Relaxed surfaces of CaZrAs2O8 (I-4m2)

Miller indices refer to the conventional cell with roughly a = 7.0 Å, c = 6.2 Å. A slab's termination, or an adsorbate's site, needn't be the most stable one. Unless it was free, the lattice is the bulk crystal's, which may come from another functional.

A (100) slab (6 As, 3 Ca, 24 O and 3 Zr atoms), relaxed in r2SCAN:
36
Lattice="6.1534 0 0 0 6.9453 0 0 0 24.6261" pbc="T T F"
O 4.094 0 7.604
O 3.29 3.473 7.561
O 5.826 2.275 8.575
As 4.612 3.473 8.625
O 5.826 4.67 8.575
Ca 6.086 0 8.821
As 3.067 0 8.88
O 1.981 1.326 8.924
O 1.981 5.619 8.924
Zr 1.612 3.473 8.956
O 3.616 3.473 10.015
O 4.091 0 10.255
O 1.079 3.473 10.986
O 0.37 0 11.082
As 1.526 0 12.313
Zr 4.605 0 12.313
O 2.664 1.243 12.313
O 5.149 2.148 12.313
As 0.021 3.473 12.313
Ca 3.147 3.473 12.313
O 5.149 4.797 12.313
O 2.664 5.702 12.313
O 0.37 0 13.544
O 1.079 3.473 13.64
O 4.091 0 14.371
O 3.616 3.473 14.612
As 3.067 0 15.746
O 1.981 1.326 15.702
Zr 1.612 3.473 15.67
O 1.981 5.619 15.702
Ca 6.086 0 15.805
As 4.612 3.473 16.002
O 5.826 2.275 16.051
O 5.826 4.67 16.051
O 4.094 0 17.022
O 3.29 3.473 17.065
